Relaxed crystal structures

CdTe (Pnnm), relaxed in r2SCAN+rVV10:
{"group": "Pnnm", "cell": {"a": 7.548, "b": 24.045, "c": 4.615}, "sites": [["Cd", "4g", 0.357, 0.4349, 0], ["Te", "4g", 0.7295, 0.4481, 0], ["Cd", "4g", 0.8442, 0.392, 0.5], ["Te", "4g", 0.2188, 0.3846, 0.5], ["Cd", "4g", 0.3471, 0.2742, 0.5], ["Te", "4g", 0.7212, 0.2808, 0.5]]}

HgTe2 (P3221), relaxed in HSEsol:
{"group": "P3_221", "cell": {"a": 4.54, "c": 15.795}, "sites": [["Hg", "3a", 0.0085, 0, "2/3"], ["Te", "6c", 0.77, 0.4426, 0.768]]}
